Relaxed structures from a DFT study of an O vacancy near the interface of SiO2 on the polar faces of 4H-SiC

They can include metastable forms and reference structures, such as a clean host or a free molecule. Learned potentials proposed many of the starting structures, and made any amorphous part.

A reaction's end (C91H10O62Si120), relaxed in r2SCAN:
283
Lattice="11.0972 0 0 -0.4268 11.089 0 -0.8096 0.6209 25.9901" pbc="T T T"
C 4.082 4.638 0.489
C 4.962 1.635 0.624
C 3.19 7.631 0.607
C 10.872 0.12 0.749
C 7.985 1.053 0.717
C 1.907 2.388 0.743
C 0.995 5.312 0.71
C 6.178 6.869 0.686
C 8.299 9.035 0.687
C 2.34 10.57 0.742
C 10.036 3.063 0.77
C 7.053 3.898 0.764
C 9.207 6.078 0.794
C 0.204 8.297 0.788
C 5.324 9.821 0.77
Si 3.65 2.899 1.213
Si 2.775 5.859 1.155
Si 6.618 2.182 1.334
Si 5.757 5.136 1.28
Si 7.874 7.328 1.337
Si 4.896 8.09 1.318
Si 1.916 8.826 1.325
Si 7.054 10.329 1.253
Si 4.056 11.049 1.347
Si 1.48 0.668 1.366
Si 0.627 3.588 1.366
Si 8.759 4.328 1.372
Si -0.204 6.593 1.422
Si 10.004 9.507 1.363
Si 9.655 1.375 1.478
C 3.636 2.9 3.147
C 2.766 5.847 3.113
C 1.483 0.673 3.248
C 6.61 2.155 3.223
C 0.635 3.614 3.248
C 8.751 4.362 3.248
C 5.742 5.115 3.183
C 7.89 7.323 3.221
C 4.892 8.075 3.204
C 1.92 8.81 3.218
C 10.015 9.526 3.247
C 7.049 10.317 3.178
C 4.05 11.04 3.229
C 9.617 1.393 3.315
C -0.206 6.576 3.276
Si 6.185 0.433 3.85
Si 3.199 1.182 3.846
Si 5.323 3.39 3.831
Si 2.356 4.128 3.809
Si 7.451 5.598 3.843
Si 4.462 6.344 3.813
Si 1.511 7.076 3.84
Si 6.605 8.575 3.824
Si 0.224 1.9 3.908
Si 8.313 2.637 3.878
Si 10.46 4.848 3.88
Si 9.595 7.808 3.878
Si 3.62 9.31 3.854
Si 0.633 10.03 3.869
Si 8.74 10.755 3.886
C 6.177 0.418 5.745
C 5.32 3.381 5.735
C 2.352 4.126 5.726
C 7.449 5.597 5.737
C 4.462 6.344 5.721
C 1.502 7.075 5.74
C 6.598 8.567 5.727
C 3.192 1.174 5.752
C 0.209 1.899 5.786
C 8.305 2.633 5.761
C 10.451 4.85 5.762
C 9.592 7.808 5.762
C 3.615 9.306 5.752
C 0.63 10.031 5.766
C 8.732 10.757 5.77
Si 1.489 0.67 6.399
Si 9.586 1.397 6.381
Si 6.592 2.139 6.372
Si 3.62 2.893 6.382
Si 0.648 3.629 6.377
Si 8.735 4.362 6.367
Si 5.736 5.112 6.356
Si 2.77 5.844 6.377
Si -0.209 6.579 6.367
Si 7.871 7.328 6.357
Si 4.891 8.068 6.366
Si 1.915 8.8 6.385
Si 10.018 9.533 6.393
Si 7.021 10.279 6.389
Si 4.043 11.027 6.386
C 8.732 4.357 8.246
C 5.727 5.111 8.243
C -0.211 6.582 8.246
C 7.863 7.332 8.235
C 1.481 0.67 8.292
C 9.579 1.392 8.255
C 6.582 2.127 8.258
C 3.614 2.885 8.286
C 0.646 3.627 8.258
C 2.76 5.841 8.28
C 4.886 8.064 8.264
C 1.908 8.798 8.278
C 10.013 9.536 8.28
C 7.014 10.28 8.284
C 4.035 11.021 8.286
Si 6.992 3.858 8.84
Si 9.163 6.113 8.828
Si 7.874 0.918 8.915
Si 4.882 1.651 8.943
Si 1.91 2.4 8.93
Si 10.04 3.107 8.852
Si 4.033 4.606 8.922
Si 1.053 5.345 8.914
Si 6.162 6.831 8.889
Si 3.187 7.565 8.918
Si 0.199 8.301 8.903
Si 8.296 9.046 8.902
Si 5.306 9.784 8.924
Si 2.331 10.523 8.921
Si -0.663 11.267 8.91
C 10.046 3.094 10.716
C 6.978 3.846 10.693
C 9.156 6.117 10.679
C 7.872 0.921 10.827
C 1.901 2.404 10.842
C 4.03 4.603 10.835
C 1.045 5.338 10.827
C 6.156 6.827 10.789
C 3.184 7.564 10.827
C 0.188 8.293 10.797
C 8.287 9.043 10.797
C 5.298 9.782 10.832
C 2.32 10.521 10.814
C -0.673 11.272 10.804
C 4.873 1.647 10.879
Si 8.726 4.352 11.112
Si 1.465 0.67 11.428
Si 5.763 5.088 11.399
Si -0.264 6.558 11.406
Si 7.872 7.296 11.391
Si 1.89 8.796 11.435
Si 10.005 9.54 11.4
Si 7.01 10.278 11.443
Si 9.58 1.424 11.458
Si 6.599 2.161 11.46
Si 3.592 2.893 11.521
Si 0.596 3.616 11.469
Si 2.757 5.839 11.466
Si 4.888 8.057 11.473
Si 4.011 10.996 11.499
C 8.728 4.334 12.837
C 1.461 0.666 13.291
C 5.802 5.073 13.281
C -0.297 6.529 13.312
C 7.883 7.266 13.286
C 1.866 8.79 13.315
C 9.999 9.553 13.269
C 7.003 10.276 13.33
C 9.571 1.449 13.437
C 6.608 2.17 13.396
C 0.552 3.616 13.429
C 2.771 5.852 13.374
C 4.896 8.049 13.421
C 4.001 10.977 13.43
C 3.566 2.908 13.5
Si 7.623 5.433 13.81
Si 9.577 7.81 13.849
Si 8.343 2.875 13.895
Si 10.183 4.788 13.868
Si 4.542 6.29 13.941
Si 1.409 7.066 13.917
Si 0.596 10.032 13.903
Si 8.711 10.775 13.929
Si 6.154 0.422 13.983
Si 3.137 1.131 14.017
Si 0.209 1.861 14.018
Si 5.337 3.405 13.982
Si 6.638 8.522 13.958
Si 2.23 4.192 14.064
Si 3.54 9.213 14.071
C 8.706 4.405 15.163
H 1.254 7.139 15.365
O 9.501 7.946 15.48
O 6.045 0.424 15.602
O 5.516 3.615 15.614
O 4.79 6.15 15.57
O 6.945 8.563 15.592
O 0.622 10.172 15.554
O 8.703 10.521 15.561
O 2.9 0.979 15.654
O 0.393 1.626 15.683
O 1.959 4.5 15.676
O 3.307 8.964 15.699
Si 8.44 9.009 16.114
H 8.685 4.447 16.25
Si 1.467 0.49 16.281
Si 5.17 4.899 16.541
H 10.358 1.766 17.069
Si 2.389 5.149 17.108
O 2.495 6.759 17.115
Si 6.192 0.761 17.162
Si 3.091 8.27 17.175
O 7.4 1.821 17.319
O 3.853 4.536 17.406
H -0.144 7.498 17.421
O 6.235 5.268 17.696
O 8.689 8.961 17.676
O 4.843 1.449 17.753
O 4.58 8.201 17.806
O 9.974 1.553 17.932
O 6.073 10.442 17.915
O 1.064 11.392 17.893
H 0.106 7.216 18.058
O 2.094 9.091 18.175
O 1.474 4.629 18.339
Si 8.568 2.169 18.381
O 8.677 3.786 18.549
O 8.82 6.479 18.745
Si 5.569 9.112 18.697
Si 8.401 8.029 18.956
Si 4.467 2.201 19.141
Si 1.318 10.239 19.073
O 2.896 2.574 19.216
O 6.808 8.2 19.214
Si 5.809 5.02 19.284
O 5.387 3.473 19.441
Si 8.615 5.074 19.532
Si 1.832 3.704 19.636
H 4.768 5.94 19.733
O 8.144 1.436 19.761
O 4.729 9.573 19.978
O 9.325 8.636 20.117
O 0.458 3.032 20.168
O 7.141 5.188 20.191
O 4.834 1.162 20.314
O 2.369 10.642 20.292
Si -0.713 9.767 20.612
O 9.722 4.879 20.691
Si 3.953 10.763 20.718
O 2.43 4.596 20.881
O 9.448 11.025 21.12
Si 8.738 1.11 21.223
Si -0.561 3.613 21.3
O 9.508 2.454 21.727
O 1.084 6.672 21.721
O -0.043 9.063 21.936
O 7.431 0.79 22.166
Si 1.655 5.219 22.17
O 4.518 10.661 22.237
O 0.39 4.218 22.491
Si 0.258 7.672 22.693
Si 5.664 11.5 23.04
O 10.008 6.873 23.181
O 2.54 5.48 23.501
O 5.284 1.59 23.78
O 1.192 7.93 23.998
O 8.877 4.497 24.084
O 4.165 3.707 24.216
O 2.673 1.588 24.34
O 9.797 2.058 24.311
O 5.094 6.005 24.293
O 3.969 8.204 24.254
O 6.706 8.254 24.266
O 2.412 10.13 24.324
O 8.733 10.396 24.316
O 6.178 10.657 24.309
O 0.027 11.265 24.317
Si 9.632 5.926 24.441
Si 3.703 5.175 24.594
Si 4.133 2.203 24.719
Si 2.471 8.574 24.746
Si 5.346 7.524 24.807
Si 7.345 9.679 24.824
Si 1.529 11.338 24.888
Si 9.657 11.647 24.875
Si 8.827 3.153 25.029
O 7.473 2.164 25.308
O -0.06 5.696 25.264
O 8.585 6.796 25.336
H 1.013 3.018 25.637
H 6.272 4.505 25.659
H -0.628 8.869 25.683
H 4.48 10.451 25.667

A reaction's end (C91H10O62Si120), relaxed in r2SCAN:
283
Lattice="11.0972 0 0 -0.4268 11.089 0 -0.8096 0.6209 25.9901" pbc="T T T"
C 4.035 4.641 0.505
C 3.151 7.635 0.631
C 7.931 1.046 0.734
C 4.889 1.65 0.67
C 0.948 5.305 0.724
C 6.134 6.867 0.699
C 8.244 9.033 0.697
C 10.827 0.118 0.769
C 1.859 2.389 0.766
C 9.987 3.055 0.779
C 7.008 3.893 0.774
C 9.158 6.069 0.816
C 0.16 8.292 0.8
C 5.282 9.825 0.774
C 2.29 10.562 0.762
Si 3.594 2.911 1.25
Si 2.732 5.86 1.166
Si 6.568 2.181 1.347
Si 5.715 5.134 1.29
Si 7.83 7.325 1.348
Si 4.858 8.093 1.33
Si 1.872 8.821 1.344
Si 7.01 10.326 1.269
Si 1.436 0.667 1.382
Si 0.58 3.584 1.381
Si 8.713 4.32 1.389
Si -0.248 6.588 1.43
Si 9.958 9.502 1.371
Si 4.007 11.047 1.362
Si 9.608 1.37 1.492
C 2.736 5.846 3.122
C 6.579 2.154 3.233
C 3.602 2.904 3.17
C 5.714 5.113 3.191
C 7.862 7.321 3.23
C 4.866 8.076 3.213
C 1.891 8.807 3.231
C 7.02 10.315 3.188
C 4.02 11.037 3.24
C 1.454 0.671 3.26
C 9.587 1.391 3.327
C 0.603 3.612 3.26
C 8.721 4.357 3.261
C -0.235 6.573 3.284
C 9.985 9.522 3.254
Si 5.296 3.389 3.841
Si 2.325 4.13 3.821
Si 4.436 6.343 3.818
Si 1.484 7.073 3.847
Si 6.58 8.573 3.832
Si 6.158 0.431 3.857
Si 3.171 1.181 3.856
Si 0.197 1.898 3.917
Si 8.285 2.634 3.887
Si 10.432 4.846 3.888
Si 7.426 5.596 3.85
Si 9.57 7.805 3.883
Si 3.594 9.308 3.862
Si 0.606 10.028 3.876
Si 8.714 10.752 3.893
C 6.167 0.417 5.749
C 5.309 3.38 5.74
C 2.338 4.126 5.731
C 7.439 5.595 5.741
C 4.451 6.343 5.723
C 1.491 7.073 5.743
C 6.588 8.565 5.731
C 3.18 1.173 5.757
C 0.197 1.898 5.791
C 8.293 2.631 5.767
C 10.44 4.849 5.766
C 9.583 7.807 5.765
C 3.604 9.303 5.755
C 0.618 10.03 5.77
C 8.722 10.755 5.774
Si 1.479 0.668 6.4
Si 9.577 1.395 6.384
Si 6.584 2.137 6.374
Si 3.61 2.893 6.383
Si 0.637 3.629 6.379
Si 8.726 4.361 6.37
Si 5.728 5.11 6.356
Si 2.761 5.844 6.378
Si -0.217 6.578 6.368
Si 7.865 7.327 6.358
Si 4.884 8.066 6.365
Si 1.906 8.798 6.385
Si 10.009 9.531 6.395
Si 7.014 10.278 6.39
Si 4.035 11.026 6.386
C 8.739 4.356 8.247
C 5.734 5.108 8.238
C -0.204 6.58 8.244
C 7.873 7.331 8.232
C 1.486 0.67 8.29
C 9.585 1.391 8.256
C 6.589 2.126 8.257
C 3.62 2.885 8.282
C 0.651 3.627 8.258
C 2.767 5.84 8.275
C 4.895 8.062 8.259
C 1.914 8.797 8.275
C 10.019 9.534 8.279
C 7.023 10.279 8.281
C 4.042 11.021 8.281
Si 7.003 3.856 8.835
Si 9.173 6.113 8.826
Si 7.883 0.917 8.912
Si 4.891 1.652 8.935
Si 1.918 2.4 8.925
Si 10.049 3.105 8.851
Si 4.043 4.607 8.915
Si 1.062 5.345 8.91
Si 6.177 6.827 8.879
Si 3.198 7.564 8.909
Si 0.207 8.299 8.899
Si 8.306 9.045 8.9
Si 5.319 9.784 8.914
Si 2.341 10.522 8.913
Si -0.655 11.265 8.908
C 10.069 3.092 10.713
C 7.005 3.844 10.687
C 9.184 6.116 10.675
C 7.896 0.92 10.822
C 1.924 2.406 10.833
C 4.056 4.605 10.823
C 1.07 5.339 10.822
C 6.191 6.82 10.769
C 3.212 7.563 10.811
C 0.212 8.292 10.79
C 8.313 9.042 10.795
C 5.328 9.782 10.815
C 2.345 10.522 10.801
C -0.651 11.271 10.8
C 4.898 1.651 10.863
Si 8.752 4.352 11.107
Si 1.491 0.671 11.413
Si 6.625 2.16 11.449
Si 5.792 5.087 11.385
Si -0.236 6.558 11.404
Si 7.903 7.294 11.385
Si 4.93 8.049 11.437
Si 1.918 8.794 11.413
Si 10.033 9.539 11.397
Si 7.038 10.278 11.437
Si 9.605 1.423 11.454
Si 3.618 2.898 11.503
Si 0.622 3.618 11.463
Si 2.784 5.842 11.453
Si 4.044 10.999 11.472
C 8.767 4.335 12.831
C 1.501 0.67 13.272
C 5.843 5.071 13.264
C -0.252 6.53 13.31
C 7.931 7.264 13.28
C 1.916 8.791 13.288
C 10.045 9.552 13.267
C 7.046 10.277 13.325
C 9.609 1.448 13.432
C 6.646 2.171 13.381
C 0.59 3.619 13.423
C 2.812 5.856 13.359
C 4.966 8.036 13.355
C 4.053 10.98 13.393
C 3.606 2.913 13.473
Si 7.662 5.433 13.801
Si 8.38 2.875 13.886
Si 10.221 4.789 13.863
Si 4.587 6.292 13.911
Si 1.457 7.072 13.907
Si 9.624 7.809 13.851
Si 6.692 8.521 13.947
Si 0.651 10.033 13.884
Si 8.756 10.773 13.929
Si 6.2 0.426 13.973
Si 3.187 1.135 13.973
Si 0.249 1.863 14.005
Si 5.376 3.404 13.959
Si 3.623 9.202 13.97
Si 2.273 4.197 14.052
C 8.741 4.402 15.156
H 1.316 7.159 15.358
O 4.832 6.15 15.545
O 9.557 7.94 15.482
O 0.712 10.178 15.533
O 6.098 0.449 15.593
O 2.973 1.006 15.606
O 5.556 3.612 15.59
O 7.007 8.565 15.582
O 3.535 8.858 15.565
O 8.759 10.518 15.56
O 0.441 1.63 15.667
O 2.016 4.517 15.665
Si 8.501 9.005 16.121
Si 1.546 0.515 16.23
H 8.72 4.441 16.243
Si 5.225 4.896 16.516
Si 3.392 8.196 17.034
H 10.383 1.743 17.147
Si 2.451 5.162 17.098
O 2.586 6.781 17.116
Si 6.226 0.785 17.158
O 7.443 1.833 17.348
O 3.912 4.538 17.393
O 4.875 1.503 17.718
O 6.299 5.258 17.663
O 4.851 8.071 17.718
O 8.765 8.971 17.684
O 1.199 11.437 17.834
O 2.62 9.285 17.911
O 6.092 10.459 17.91
O 9.997 1.546 18.012
O 1.523 4.656 18.322
Si 8.592 2.194 18.431
O 8.73 3.819 18.561
Si 5.662 9.092 18.679
O 8.973 6.549 18.806
Si 1.636 10.177 18.805
Si 8.492 8.089 19.002
Si 4.517 2.231 19.128
H 0.485 9.345 19.112
O 2.961 2.651 19.272
Si 5.866 5.032 19.253
O 6.903 8.232 19.258
O 5.472 3.478 19.444
Si 8.682 5.121 19.534
Si 1.863 3.766 19.651
H 4.806 5.938 19.686
O 8.128 1.491 19.819
O 4.767 9.523 19.94
O 4.882 1.133 20.244
O 0.497 3.07 20.18
O 7.192 5.257 20.152
O 9.313 8.764 20.197
O 2.421 10.604 20.187
H -0.254 10.868 20.449
O 9.742 4.886 20.721
Si 3.99 10.738 20.651
O 2.399 4.722 20.878
Si 9.939 9.938 21.112
Si -0.538 3.619 21.315
Si 8.49 1.257 21.373
O 8.736 10.893 21.645
O 9.54 2.448 21.741
O 0.997 6.761 21.779
O 7.119 1.252 22.243
Si 1.613 5.305 22.18
O -0.329 9.112 22.242
O 4.478 10.679 22.198
O 0.398 4.244 22.507
Si 0.139 7.682 22.806
Si 5.526 11.568 23.076
O 9.922 6.807 23.218
O 2.508 5.552 23.507
O 5.089 1.489 23.946
O 8.806 4.456 24.093
O 1.112 7.925 24.086
O 4.064 3.706 24.22
O 6.183 10.66 24.224
O 9.723 2.023 24.32
O 5.052 5.996 24.312
O 3.913 8.198 24.272
O 6.652 8.246 24.283
O 2.362 10.137 24.335
O -0.035 11.235 24.334
O 2.521 1.629 24.403
O 8.709 10.351 24.379
Si 9.558 5.872 24.477
Si 3.647 5.189 24.605
Si 3.979 2.228 24.797
Si 5.294 7.518 24.822
Si 2.42 8.58 24.775
Si 7.292 9.673 24.828
Si 1.458 11.327 24.912
Si 9.605 11.625 24.901
Si 8.763 3.122 25.045
O 7.405 2.151 25.325
O -0.121 5.662 25.285
O 8.514 6.755 25.358
H 0.974 3.021 25.661
H 6.232 4.501 25.67
H -0.665 8.867 25.695
H 4.444 10.463 25.671

A reaction's end (C91H10O62Si120), relaxed in HSE06:
283
Lattice="11.0972 0 0 -0.4268 11.089 0 -0.8096 0.6209 25.9901" pbc="T T T"
C 4.076 4.635 0.504
C 3.184 7.628 0.626
C 7.986 1.058 0.733
C 4.966 1.634 0.652
C 0.99 5.309 0.723
C 6.172 6.867 0.706
C 8.292 9.038 0.705
C 10.869 0.12 0.777
C 1.906 2.384 0.767
C 10.035 3.062 0.798
C 7.051 3.897 0.785
C 9.206 6.078 0.802
C 0.201 8.297 0.811
C 5.324 9.821 0.787
C 2.338 10.567 0.775
Si 3.65 2.897 1.233
Si 2.77 5.855 1.173
Si 5.751 5.133 1.296
Si 7.871 7.327 1.35
Si 4.892 8.089 1.335
Si 1.913 8.823 1.349
Si 7.053 10.334 1.273
Si 1.477 0.667 1.392
Si 6.619 2.182 1.361
Si 0.627 3.587 1.389
Si 8.756 4.329 1.391
Si -0.208 6.591 1.441
Si 9.999 9.506 1.383
Si 4.056 11.048 1.371
Si 9.652 1.374 1.503
C 2.763 5.845 3.126
C 6.608 2.154 3.243
C 3.634 2.898 3.163
C 5.738 5.113 3.197
C 7.887 7.322 3.233
C 4.888 8.074 3.218
C 1.918 8.807 3.236
C 7.047 10.316 3.192
C 4.048 11.038 3.248
C 1.481 0.67 3.269
C 9.614 1.392 3.337
C 0.633 3.612 3.267
C 8.748 4.362 3.264
C -0.209 6.574 3.293
C 10.011 9.524 3.263
Si 5.321 3.389 3.845
Si 2.355 4.126 3.822
Si 4.458 6.343 3.824
Si 6.602 8.574 3.834
Si 6.183 0.431 3.865
Si 3.197 1.18 3.86
Si 0.222 1.898 3.924
Si 8.31 2.636 3.892
Si 10.457 4.846 3.894
Si 7.447 5.597 3.853
Si 1.509 7.073 3.853
Si 9.592 7.806 3.889
Si 3.618 9.309 3.868
Si 0.63 10.027 3.883
Si 8.737 10.753 3.901
C 5.317 3.379 5.744
C 2.35 4.124 5.734
C 7.446 5.595 5.744
C 4.458 6.343 5.727
C 1.5 7.072 5.748
C 6.594 8.565 5.733
C 6.175 0.416 5.755
C 3.19 1.172 5.761
C 0.206 1.896 5.797
C 8.302 2.631 5.771
C 10.448 4.848 5.771
C 9.589 7.806 5.77
C 3.612 9.303 5.761
C 0.627 10.028 5.776
C 8.728 10.753 5.78
Si 1.486 0.667 6.405
Si 9.583 1.394 6.385
Si 6.589 2.136 6.377
Si 3.617 2.891 6.389
Si 0.646 3.627 6.381
Si 8.731 4.36 6.372
Si 5.732 5.11 6.36
Si 2.767 5.842 6.383
Si -0.211 6.577 6.37
Si 7.867 7.326 6.36
Si 4.888 8.066 6.37
Si 1.912 8.796 6.39
Si 10.014 9.53 6.399
Si 7.018 10.276 6.395
Si 4.041 11.025 6.392
C 8.729 4.354 8.248
C 5.723 5.109 8.242
C -0.213 6.578 8.245
C 7.858 7.33 8.235
C 1.478 0.667 8.294
C 9.575 1.388 8.256
C 6.578 2.123 8.259
C 3.612 2.881 8.287
C 0.645 3.624 8.258
C 2.758 5.838 8.28
C 4.884 8.062 8.265
C 1.906 8.794 8.28
C 10.01 9.532 8.282
C 7.01 10.277 8.286
C 4.032 11.018 8.289
Si 10.038 3.103 8.847
Si 6.988 3.854 8.834
Si 9.16 6.112 8.821
Si 7.871 0.915 8.914
Si 4.879 1.648 8.944
Si 1.908 2.397 8.928
Si 4.03 4.603 8.92
Si 1.05 5.341 8.911
Si 6.159 6.828 8.887
Si 3.185 7.562 8.917
Si 0.196 8.297 8.9
Si 8.292 9.043 8.9
Si 5.303 9.781 8.923
Si 2.329 10.519 8.92
Si -0.666 11.263 8.908
C 10.044 3.088 10.706
C 6.973 3.842 10.683
C 9.153 6.115 10.668
C 7.869 0.918 10.822
C 1.899 2.401 10.835
C 4.027 4.598 10.828
C 1.043 5.333 10.819
C 6.152 6.825 10.783
C 3.182 7.56 10.821
C 0.186 8.288 10.789
C 8.283 9.04 10.791
C 5.295 9.779 10.828
C 2.317 10.518 10.809
C -0.676 11.269 10.798
C 4.869 1.643 10.874
Si 8.723 4.348 11.088
Si 1.461 0.667 11.417
Si 5.76 5.085 11.388
Si -0.267 6.553 11.393
Si 7.87 7.292 11.379
Si 1.887 8.792 11.424
Si 10.002 9.535 11.387
Si 7.007 10.275 11.434
Si 9.577 1.42 11.45
Si 6.595 2.158 11.451
Si 3.589 2.889 11.512
Si 0.593 3.612 11.46
Si 2.754 5.835 11.454
Si 4.886 8.055 11.466
Si 4.008 10.992 11.493
C 8.725 4.329 12.811
C 1.457 0.663 13.277
C 5.802 5.07 13.267
C -0.3 6.52 13.29
C 7.882 7.258 13.27
C 1.862 8.785 13.3
C 9.996 9.546 13.251
C 6.999 10.272 13.319
C 9.566 1.444 13.422
C 6.606 2.169 13.382
C 0.546 3.611 13.414
C 2.769 5.848 13.356
C 4.895 8.047 13.41
C 3.997 10.972 13.423
C 3.562 2.904 13.484
Si 10.178 4.782 13.841
Si 7.623 5.426 13.785
Si 9.577 7.802 13.827
Si 8.34 2.873 13.87
Si 4.539 6.287 13.921
Si 1.404 7.059 13.895
Si 6.641 8.516 13.944
Si 0.593 10.028 13.885
Si 8.709 10.767 13.91
Si 6.152 0.422 13.971
Si 3.13 1.127 14.003
Si 0.205 1.855 14.003
Si 5.333 3.404 13.963
Si 2.227 4.188 14.043
Si 3.533 9.207 14.06
C 8.704 4.399 15.128
H 1.244 7.127 15.342
O 4.781 6.149 15.548
O 9.514 7.93 15.455
O 0.617 10.171 15.531
O 8.711 10.506 15.537
O 6.049 0.44 15.588
O 2.888 0.977 15.636
O 5.502 3.619 15.592
O 6.962 8.552 15.572
O 0.385 1.619 15.665
O 1.956 4.494 15.652
O 3.292 8.955 15.685
Si 8.459 8.994 16.087
H 8.687 4.441 16.213
Si 1.457 0.484 16.26
Si 5.159 4.9 16.517
H 10.352 1.774 17.053
Si 2.375 5.149 17.081
O 2.447 6.759 17.082
Si 6.186 0.764 17.151
Si 3.048 8.264 17.156
O 7.401 1.808 17.327
O 3.843 4.555 17.386
O 8.72 8.945 17.646
O 4.842 1.464 17.738
O 6.225 5.26 17.67
O 4.522 8.216 17.82
O 9.974 1.567 17.916
O 6.044 10.435 17.887
O 1.057 11.375 17.872
O 2.009 9.047 18.139
O 1.467 4.636 18.313
Si 8.571 2.173 18.376
O 8.673 3.791 18.532
O 8.867 6.482 18.731
Si 5.559 9.105 18.675
Si 8.409 8.025 18.924
Si 4.455 2.21 19.125
O 6.808 8.18 19.141
Si 1.299 10.219 19.051
O 2.887 2.59 19.198
Si 5.8 5.022 19.257
O 5.376 3.478 19.433
Si 8.618 5.079 19.512
Si 1.823 3.722 19.614
H 4.761 5.943 19.707
O 8.163 1.448 19.763
O 4.783 9.574 19.992
O 0.436 3.071 20.125
O 7.137 5.211 20.148
O 9.302 8.65 20.096
O 2.393 10.588 20.238
O 4.808 1.16 20.288
Si -0.727 9.758 20.61
O 9.69 4.868 20.696
Si 3.963 10.754 20.696
O 2.422 4.607 20.861
O 9.44 11.015 21.121
Si 8.743 1.11 21.225
Si -0.565 3.615 21.286
H 1.703 1.311 21.579
O 9.532 2.439 21.73
O 1.089 6.669 21.738
O -0.064 9.038 21.928
O 7.428 0.803 22.161
Si 1.659 5.212 22.163
O 4.514 10.683 22.222
H 1.815 1.603 22.252
O 0.393 4.213 22.469
Si 0.257 7.664 22.704
Si 5.663 11.505 23.035
O 10.018 6.86 23.208
O 2.544 5.447 23.498
O 5.281 1.579 23.8
O 1.196 7.937 24.001
O 8.877 4.494 24.12
O 4.181 3.701 24.246
O 9.784 2.052 24.339
O 5.081 6.009 24.311
O 3.963 8.209 24.279
O 6.7 8.251 24.299
O 8.734 10.395 24.35
O 6.182 10.651 24.294
O 2.679 1.589 24.398
O 2.404 10.133 24.354
O 0.027 11.274 24.357
Si 9.633 5.921 24.468
Si 3.699 5.167 24.606
Si 4.145 2.199 24.75
Si 5.336 7.525 24.829
Si 2.466 8.577 24.766
Si 7.338 9.682 24.841
Si 1.527 11.337 24.928
Si 9.654 11.647 24.905
Si 8.825 3.148 25.061
O 7.471 2.166 25.348
O -0.065 5.698 25.297
O 8.59 6.79 25.362
H 1.012 3.011 25.664
H 6.267 4.501 25.681
H -0.63 8.871 25.707
H 4.482 10.453 25.685
